Relaxed structures from a DFT study of BMe3 adsorbed on TiN(111), with a full layer of NH in the places of the next N

They can include metastable forms and reference structures, such as a clean host or a free molecule. Learned potentials proposed many of the starting structures, and made any amorphous part.

A slab (BC3H21N48O12Ti48), relaxed in r2SCAN+rVV10 with the first 48 atoms held:
133
Lattice="10.3475 0 0 -5.1737 8.9612 0 0 0 31" pbc="T T F"
O 1.725 0 5
O 6.898 0 5
O -0.862 1.494 5
O 4.311 1.494 5
O 1.725 2.987 5
O 6.898 2.987 5
O -0.862 4.481 5
O 4.311 4.481 5
O -3.449 5.974 5
O 1.725 5.974 5
O -0.862 7.468 5
O 4.311 7.468 5
Ti 3.449 0 5.95
Ti 8.623 0 5.95
Ti 0.862 1.494 5.95
Ti 6.036 1.494 5.95
Ti -1.725 2.987 5.95
Ti 3.449 2.987 5.95
Ti 0.862 4.481 5.95
Ti 6.036 4.481 5.95
Ti -1.725 5.974 5.95
Ti 3.449 5.974 5.95
Ti -4.311 7.468 5.95
Ti 0.862 7.468 5.95
N 0 0 7.17
N 5.174 0 7.17
N 2.587 1.494 7.17
N 7.761 1.494 7.17
N 0 2.987 7.17
N 5.174 2.987 7.17
N -2.587 4.481 7.17
N 2.587 4.481 7.17
N 0 5.974 7.17
N 5.174 5.974 7.17
N -2.587 7.468 7.17
N 2.587 7.468 7.17
Ti 1.725 0 8.389
Ti 6.898 0 8.389
Ti -0.862 1.494 8.389
Ti 4.311 1.494 8.389
Ti 1.725 2.987 8.389
Ti 6.898 2.987 8.389
Ti -0.862 4.481 8.389
Ti 4.311 4.481 8.389
Ti -3.449 5.974 8.389
Ti 1.725 5.974 8.389
Ti -0.862 7.468 8.389
Ti 4.311 7.468 8.389
N 3.449 0 9.611
N 8.623 0 9.611
N 0.863 1.493 9.611
N 6.036 1.494 9.61
N -1.724 2.987 9.61
N 3.449 2.987 9.611
N 0.862 4.481 9.61
N 6.036 4.481 9.611
N -1.725 5.975 9.611
N 3.449 5.975 9.611
N -4.311 7.468 9.611
N 0.862 7.468 9.61
Ti 0.002 0.001 10.838
Ti 5.176 0.001 10.834
Ti 2.587 1.494 10.838
Ti 7.761 1.495 10.833
Ti 0 2.99 10.834
Ti 5.174 2.987 10.833
Ti -2.586 4.48 10.834
Ti 2.587 4.481 10.833
Ti 0.001 5.975 10.833
Ti 5.174 5.974 10.836
Ti -2.587 7.47 10.838
Ti 2.586 7.469 10.834
N 4.312 4.481 12.05
N 1.725 0 12.058
N 6.897 0.001 12.05
N -0.862 1.495 12.05
N 4.312 1.494 12.051
N 1.724 2.988 12.051
N 6.899 2.987 12.05
N -0.861 4.48 12.05
N -3.45 5.975 12.052
N 1.724 5.974 12.05
N -0.861 7.469 12.05
N 4.312 7.468 12.052
Ti 3.45 0.007 13.289
Ti 8.619 0.002 13.279
Ti 0.867 1.498 13.288
Ti 6.036 1.498 13.283
Ti -1.72 2.986 13.284
Ti 3.455 2.998 13.278
Ti 0.866 4.483 13.284
Ti 6.042 4.485 13.283
Ti -1.721 5.972 13.278
Ti 3.45 5.981 13.283
Ti -4.309 7.473 13.298
Ti 0.859 7.471 13.284
N 5.173 0.001 14.359
N 10.344 0.002 14.353
N 2.59 1.499 14.356
N 7.762 1.493 14.357
N 0.001 2.987 14.359
N 5.175 2.99 14.357
N -2.585 4.48 14.353
N 2.589 4.483 14.357
N -0.001 5.975 14.357
N 5.174 5.975 14.353
N -2.584 7.465 14.353
N 2.585 7.469 14.353
H 10.277 0.022 15.364
H 2.616 1.545 15.369
H 7.748 1.487 15.371
H -0.005 2.982 15.373
H 5.17 2.976 15.371
H 2.579 4.472 15.371
H 7.758 4.464 15.367
H 5.152 5.938 15.365
H 0 5.96 15.371
H -2.533 7.415 15.363
H 2.573 7.455 15.367
H -0.002 8.954 15.373
H -3.455 8.946 16.566
H 6.225 5.106 17.186
H -2.595 6.026 17.204
H 3.902 6.438 17.192
H 3.929 8.22 17.194
C 6.745 5.962 17.625
C 4.38 7.321 17.623
B 5.95 7.316 17.589
C -3.617 8.674 17.621
H 1.002 0.545 18.063
H -2.624 8.615 18.072
H 6.885 5.725 18.69
H 4.103 7.332 18.689

A slab (BC3H21N48O12Ti48), relaxed in r2SCAN+rVV10 with the first 48 atoms held:
133
Lattice="10.3475 0 0 -5.1737 8.9612 0 0 0 31" pbc="T T F"
O 1.725 0 5
O 6.898 0 5
O -0.862 1.494 5
O 4.311 1.494 5
O 1.725 2.987 5
O 6.898 2.987 5
O -0.862 4.481 5
O 4.311 4.481 5
O -3.449 5.974 5
O 1.725 5.974 5
O -0.862 7.468 5
O 4.311 7.468 5
Ti 3.449 0 5.95
Ti 8.623 0 5.95
Ti 0.862 1.494 5.95
Ti 6.036 1.494 5.95
Ti -1.725 2.987 5.95
Ti 3.449 2.987 5.95
Ti 0.862 4.481 5.95
Ti 6.036 4.481 5.95
Ti -1.725 5.974 5.95
Ti 3.449 5.974 5.95
Ti -4.311 7.468 5.95
Ti 0.862 7.468 5.95
N 0 0 7.17
N 5.174 0 7.17
N 2.587 1.494 7.17
N 7.761 1.494 7.17
N 0 2.987 7.17
N 5.174 2.987 7.17
N -2.587 4.481 7.17
N 2.587 4.481 7.17
N 0 5.974 7.17
N 5.174 5.974 7.17
N -2.587 7.468 7.17
N 2.587 7.468 7.17
Ti 1.725 0 8.389
Ti 6.898 0 8.389
Ti -0.862 1.494 8.389
Ti 4.311 1.494 8.389
Ti 1.725 2.987 8.389
Ti 6.898 2.987 8.389
Ti -0.862 4.481 8.389
Ti 4.311 4.481 8.389
Ti -3.449 5.974 8.389
Ti 1.725 5.974 8.389
Ti -0.862 7.468 8.389
Ti 4.311 7.468 8.389
N 3.449 0 9.61
N 8.623 0.001 9.61
N 0.863 1.494 9.611
N 6.036 1.494 9.61
N -1.724 2.988 9.611
N 3.448 2.987 9.611
N 0.862 4.481 9.612
N 6.036 4.481 9.61
N -1.724 5.974 9.611
N 3.449 5.974 9.611
N -4.311 7.468 9.61
N 0.862 7.467 9.611
Ti 5.174 0.002 10.832
Ti 2.587 1.494 10.836
Ti 7.76 1.493 10.833
Ti 0.001 2.989 10.841
Ti 5.175 2.988 10.833
Ti -2.586 4.481 10.836
Ti 2.588 4.48 10.839
Ti -0.001 5.975 10.839
Ti 5.175 5.976 10.832
Ti -2.587 7.469 10.833
Ti 2.588 7.47 10.834
Ti -5.174 8.96 10.834
N 6.898 2.987 12.05
N 4.311 4.48 12.05
N -0.863 7.468 12.05
N 1.724 -0.001 12.05
N 6.899 0.002 12.05
N -0.863 1.493 12.05
N 4.312 1.494 12.05
N 1.725 2.988 12.057
N -0.862 4.481 12.057
N -3.449 5.975 12.05
N 1.724 5.973 12.052
N 4.312 7.469 12.05
Ti 8.628 0.009 13.285
Ti 0.869 1.494 13.284
Ti 6.037 1.498 13.284
Ti -1.728 2.994 13.284
Ti 3.448 2.987 13.288
Ti 0.864 4.484 13.303
Ti 6.029 4.484 13.278
Ti -1.724 5.973 13.288
Ti 3.451 5.984 13.279
Ti -4.308 7.471 13.284
Ti 0.87 7.474 13.278
Ti -1.718 8.957 13.278
N 0.002 0.002 14.358
N 2.589 1.49 14.355
N 7.761 1.496 14.358
N -0.002 2.984 14.355
N 5.172 2.988 14.358
N 2.59 4.485 14.354
N 7.756 4.481 14.355
N 0.002 5.979 14.354
N 5.172 5.974 14.356
N -2.585 7.467 14.358
N 2.588 7.471 14.352
N 0.001 8.96 14.356
H 2.62 1.42 15.366
H 7.75 1.486 15.372
H -0.049 2.907 15.365
H 5.165 2.977 15.372
H 2.64 4.51 15.366
H 7.68 4.47 15.366
H 0.002 6.038 15.365
H 5.171 5.969 15.37
H -2.592 7.455 15.372
H 2.583 7.468 15.367
H 5.172 8.947 15.372
H -0.003 8.956 15.37
H 1.786 2.942 16.596
H -0.934 4.517 16.591
H 2.678 5.906 17.202
H 1.125 6.785 17.234
C 1.719 3.232 17.656
C -0.652 4.563 17.655
B 0.916 4.578 17.671
C 1.684 5.947 17.658
H 2.75 3.315 18.009
H -1.115 5.473 18.045
H -1.106 3.69 18.128
H 1.224 2.401 18.164
H 1.851 6.198 18.716

A slab (BC3H21N48O12Ti48), relaxed in r2SCAN+rVV10 with the first 48 atoms held:
133
Lattice="10.3475 0 0 -5.1737 8.9612 0 0 0 31" pbc="T T F"
O 1.725 0 5
O 6.898 0 5
O -0.862 1.494 5
O 4.311 1.494 5
O 1.725 2.987 5
O 6.898 2.987 5
O -0.862 4.481 5
O 4.311 4.481 5
O -3.449 5.974 5
O 1.725 5.974 5
O -0.862 7.468 5
O 4.311 7.468 5
Ti 3.449 0 5.95
Ti 8.623 0 5.95
Ti 0.862 1.494 5.95
Ti 6.036 1.494 5.95
Ti -1.725 2.987 5.95
Ti 3.449 2.987 5.95
Ti 0.862 4.481 5.95
Ti 6.036 4.481 5.95
Ti -1.725 5.974 5.95
Ti 3.449 5.974 5.95
Ti -4.311 7.468 5.95
Ti 0.862 7.468 5.95
N 0 0 7.17
N 5.174 0 7.17
N 2.587 1.494 7.17
N 7.761 1.494 7.17
N 0 2.987 7.17
N 5.174 2.987 7.17
N -2.587 4.481 7.17
N 2.587 4.481 7.17
N 0 5.974 7.17
N 5.174 5.974 7.17
N -2.587 7.468 7.17
N 2.587 7.468 7.17
Ti 1.725 0 8.389
Ti 6.898 0 8.389
Ti -0.862 1.494 8.389
Ti 4.311 1.494 8.389
Ti 1.725 2.987 8.389
Ti 6.898 2.987 8.389
Ti -0.862 4.481 8.389
Ti 4.311 4.481 8.389
Ti -3.449 5.974 8.389
Ti 1.725 5.974 8.389
Ti -0.862 7.468 8.389
Ti 4.311 7.468 8.389
N 3.449 0 9.61
N 8.623 0 9.61
N 0.862 1.494 9.611
N 6.036 1.494 9.61
N -1.724 2.988 9.611
N 3.449 2.987 9.611
N 0.862 4.481 9.611
N 6.036 4.481 9.61
N -1.724 5.974 9.611
N 3.449 5.974 9.611
N -4.311 7.468 9.611
N 0.863 7.467 9.611
Ti 0 0 10.835
Ti 5.174 0.002 10.834
Ti 2.587 1.493 10.835
Ti 7.76 1.493 10.833
Ti 0.001 2.987 10.836
Ti 5.175 2.988 10.833
Ti -2.587 4.482 10.835
Ti 2.587 4.482 10.836
Ti 0 5.975 10.836
Ti 5.175 5.974 10.835
Ti -2.586 7.469 10.835
Ti 2.588 7.469 10.835
N 1.725 0 12.052
N 6.899 0.001 12.05
N -0.862 1.493 12.051
N 4.312 1.493 12.05
N 1.724 2.987 12.053
N 6.898 2.987 12.05
N -0.862 4.481 12.052
N 4.312 4.481 12.051
N -3.449 5.974 12.052
N 1.725 5.973 12.053
N -0.863 7.468 12.051
N 4.312 7.468 12.052
Ti 3.453 0 13.284
Ti 8.627 0.007 13.284
Ti 0.868 1.496 13.287
Ti 6.038 1.497 13.284
Ti -1.725 2.992 13.279
Ti 3.452 2.987 13.279
Ti 0.864 4.484 13.293
Ti 6.034 4.484 13.284
Ti -1.725 5.975 13.287
Ti 3.45 5.981 13.287
Ti -4.309 7.471 13.283
Ti 0.866 7.473 13.279
N 0.001 0.002 14.358
N 5.175 -0.001 14.357
N 2.59 1.493 14.354
N 7.762 1.496 14.357
N -0.001 2.988 14.352
N 5.173 2.987 14.357
N 2.588 4.48 14.352
N 7.759 4.48 14.354
N 0.001 5.976 14.352
N 5.173 5.975 14.358
N -2.586 7.467 14.358
N 2.587 7.471 14.354
H 2.6 1.482 15.368
H 7.751 1.485 15.371
H -0.042 2.96 15.364
H 5.17 2.974 15.371
H 2.612 4.446 15.364
H 7.744 4.455 15.368
H -0.001 6.002 15.364
H 5.176 5.966 15.373
H -2.598 7.463 15.373
H 2.573 7.474 15.368
H 5.167 8.943 15.372
H -0.003 8.955 15.371
H 1.192 2.285 17.06
H -1.193 5.252 17.052
H 2.57 5.837 17.066
H 2.711 3.179 17.308
H -1.18 3.49 17.303
H 1.035 6.704 17.306
B 0.855 4.458 17.524
C 1.66 3.111 17.602
C -0.715 4.434 17.597
C 1.618 5.83 17.604
H 1.652 2.808 18.66
H -0.977 4.595 18.654
H 1.88 5.976 18.663

A slab (BC3H21N48O12Ti48), relaxed in rev-vdW-DF2 with the first 48 atoms held:
133
Lattice="10.362 0 0 -5.181 8.9737 0 0 0 31.0434" pbc="T T F"
O 1.727 0 5.007
O 6.908 0 5.007
O -0.863 1.496 5.007
O 4.317 1.496 5.007
O 1.727 2.991 5.007
O 6.908 2.991 5.007
O -0.863 4.487 5.007
O 4.317 4.487 5.007
O -3.454 5.982 5.007
O 1.727 5.982 5.007
O -0.863 7.479 5.007
O 4.317 7.479 5.007
Ti 3.454 0 5.958
Ti 8.635 0 5.958
Ti 0.863 1.496 5.958
Ti 6.045 1.496 5.958
Ti -1.727 2.991 5.958
Ti 3.454 2.991 5.958
Ti 0.863 4.487 5.958
Ti 6.045 4.487 5.958
Ti -1.727 5.982 5.958
Ti 3.454 5.982 5.958
Ti -4.317 7.479 5.958
Ti 0.863 7.479 5.958
N 0 0 7.18
N 5.181 0 7.18
N 2.591 1.496 7.18
N 7.772 1.496 7.18
N 0 2.991 7.18
N 5.181 2.991 7.18
N -2.591 4.487 7.18
N 2.591 4.487 7.18
N 0 5.982 7.18
N 5.181 5.982 7.18
N -2.591 7.479 7.18
N 2.591 7.479 7.18
Ti 1.727 0 8.401
Ti 6.908 0 8.401
Ti -0.863 1.496 8.401
Ti 4.317 1.496 8.401
Ti 1.727 2.991 8.401
Ti 6.908 2.991 8.401
Ti -0.863 4.487 8.401
Ti 4.317 4.487 8.401
Ti -3.454 5.982 8.401
Ti 1.727 5.982 8.401
Ti -0.863 7.479 8.401
Ti 4.317 7.479 8.401
N 3.454 0.001 9.624
N 8.636 0.001 9.624
N 0.864 1.496 9.624
N 6.045 1.496 9.623
N -1.726 2.992 9.623
N 3.454 2.992 9.624
N 0.864 4.487 9.623
N 6.045 4.488 9.624
N -1.727 5.983 9.624
N 3.455 5.984 9.624
N -4.317 7.479 9.624
N 0.863 7.479 9.623
Ti 5.184 0.002 10.85
Ti 7.772 1.498 10.849
Ti 0 2.994 10.85
Ti 5.182 2.992 10.849
Ti -2.589 4.487 10.85
Ti 2.591 4.488 10.849
Ti 0.002 5.984 10.849
Ti 2.59 7.48 10.85
Ti 0.002 0.002 10.854
Ti 2.591 1.497 10.853
Ti 5.182 5.983 10.852
Ti -2.59 7.481 10.854
N 1.727 0.001 12.072
N 6.907 0.001 12.067
N -0.863 1.497 12.067
N 4.319 1.496 12.067
N 1.727 2.993 12.067
N 6.909 2.992 12.067
N -0.862 4.487 12.067
N 4.318 4.488 12.066
N -3.454 5.984 12.068
N 1.727 5.983 12.067
N -0.862 7.479 12.067
N 4.319 7.479 12.068
Ti 3.455 0.006 13.303
Ti 8.631 0.002 13.294
Ti 0.868 1.499 13.302
Ti 6.045 1.499 13.299
Ti -1.723 2.99 13.299
Ti 3.46 3.001 13.294
Ti 0.866 4.489 13.299
Ti 6.05 4.49 13.298
Ti -1.724 5.98 13.294
Ti 3.454 5.989 13.298
Ti -4.315 7.482 13.312
Ti 0.86 7.481 13.299
N 5.18 0.001 14.385
N 10.359 0.002 14.379
N 2.593 1.5 14.381
N 7.773 1.495 14.383
N 0.002 2.991 14.384
N 5.182 2.994 14.383
N -2.588 4.486 14.379
N 2.593 4.489 14.383
N -0.001 5.983 14.383
N 5.182 5.984 14.379
N -2.588 7.476 14.379
N 2.589 7.48 14.379
H 10.303 0.023 15.399
H 2.617 1.543 15.404
H 7.761 1.491 15.407
H -0.003 2.988 15.408
H 5.178 2.981 15.407
H 2.583 4.48 15.407
H 7.771 4.471 15.402
H 5.162 5.949 15.401
H 0.001 5.971 15.407
H -2.541 7.435 15.399
H 2.577 7.47 15.402
H -0.001 8.969 15.409
H 1.74 0.01 16.701
H 6.227 5.127 17.311
H -2.594 6.049 17.316
H 3.91 6.466 17.31
H 3.942 8.262 17.308
B 5.964 7.345 17.726
C 4.39 7.356 17.747
C 6.757 5.986 17.751
C -3.611 8.705 17.762
H 1.014 0.57 18.209
H -2.611 8.641 18.22
H 6.911 5.74 18.822
H 4.098 7.371 18.817

A slab (BC3H21N48O12Ti48), relaxed in vdW-DF2 with the first 48 atoms held:
133
Lattice="10.6041 0 0 -5.3021 9.1834 0 0 0 31.7688" pbc="T T F"
O 1.768 0 5.124
O 7.069 0 5.124
O -0.883 1.531 5.124
O 4.418 1.531 5.124
O 1.768 3.061 5.124
O 7.069 3.061 5.124
O -0.883 4.592 5.124
O 4.418 4.592 5.124
O -3.535 6.122 5.124
O 1.768 6.122 5.124
O -0.883 7.653 5.124
O 4.418 7.653 5.124
Ti 3.534 0 6.098
Ti 8.837 0 6.098
Ti 0.883 1.531 6.098
Ti 6.186 1.531 6.098
Ti -1.768 3.061 6.098
Ti 3.534 3.061 6.098
Ti 0.883 4.592 6.098
Ti 6.186 4.592 6.098
Ti -1.768 6.122 6.098
Ti 3.534 6.122 6.098
Ti -4.418 7.653 6.098
Ti 0.883 7.653 6.098
N 0 0 7.348
N 5.302 0 7.348
N 2.651 1.531 7.348
N 7.953 1.531 7.348
N 0 3.061 7.348
N 5.302 3.061 7.348
N -2.651 4.592 7.348
N 2.651 4.592 7.348
N 0 6.122 7.348
N 5.302 6.122 7.348
N -2.651 7.653 7.348
N 2.651 7.653 7.348
Ti 1.768 0 8.597
Ti 7.069 0 8.597
Ti -0.883 1.531 8.597
Ti 4.418 1.531 8.597
Ti 1.768 3.061 8.597
Ti 7.069 3.061 8.597
Ti -0.883 4.592 8.597
Ti 4.418 4.592 8.597
Ti -3.535 6.122 8.597
Ti 1.768 6.122 8.597
Ti -0.883 7.653 8.597
Ti 4.418 7.653 8.597
N 3.534 0 9.848
N 8.837 0 9.848
N 0.884 1.53 9.848
N 6.186 1.531 9.847
N -1.767 3.061 9.847
N 3.535 3.062 9.847
N 0.884 4.592 9.847
N 6.186 4.592 9.847
N -1.767 6.123 9.848
N 3.535 6.123 9.848
N -4.418 7.653 9.848
N 0.884 7.653 9.847
Ti 0.001 0.001 11.106
Ti 5.305 0.001 11.102
Ti 2.652 1.532 11.105
Ti 7.954 1.533 11.101
Ti 0 3.064 11.102
Ti 5.302 3.061 11.101
Ti -2.65 4.592 11.102
Ti 2.651 4.591 11.101
Ti 0.002 6.124 11.101
Ti 5.303 6.123 11.105
Ti -2.651 7.655 11.106
Ti 2.65 7.654 11.102
N 1.767 0 12.35
N 7.069 0 12.346
N -0.884 1.532 12.345
N 4.419 1.531 12.346
N 1.767 3.062 12.346
N 7.07 3.061 12.345
N -0.883 4.591 12.345
N 4.418 4.591 12.345
N -3.535 6.123 12.347
N 1.767 6.122 12.345
N -0.882 7.653 12.345
N 4.419 7.653 12.347
Ti 3.535 0.006 13.615
Ti 8.834 0.001 13.611
Ti 0.888 1.534 13.615
Ti 6.187 1.534 13.614
Ti -1.763 3.059 13.616
Ti 3.54 3.07 13.614
Ti 0.886 4.594 13.614
Ti 6.191 4.594 13.612
Ti -1.765 6.12 13.609
Ti 3.534 6.128 13.611
Ti -4.416 7.656 13.628
Ti 0.88 7.655 13.616
N 5.301 0 14.697
N 10.602 0.001 14.693
N 2.653 1.533 14.695
N 7.954 1.529 14.696
N 0.001 3.06 14.697
N 5.303 3.063 14.696
N -2.649 4.59 14.692
N 2.653 4.594 14.696
N -0.001 6.122 14.696
N 5.302 6.122 14.691
N -2.649 7.651 14.693
N 2.649 7.653 14.693
H 10.565 0.027 15.71
H 7.947 1.526 15.716
H 2.663 1.553 15.714
H -0.001 3.058 15.717
H 5.302 3.054 15.716
H 2.646 4.59 15.716
H 7.955 4.582 15.711
H -0.002 6.114 15.716
H 5.277 6.084 15.707
H -2.607 7.63 15.709
H 2.642 7.644 15.712
H -0.001 9.182 15.717
H -3.556 9.146 17.191
H 6.444 5.251 17.646
H -2.66 6.21 17.7
H 4.079 6.5 17.701
H 4.067 8.281 17.666
C 6.941 6.099 18.127
C 4.522 7.402 18.135
B 6.102 7.437 18.138
C -3.756 8.826 18.227
H 0.956 0.443 18.683
H -2.779 8.777 18.718
H 7.096 5.81 19.179
H 4.2 7.431 19.189
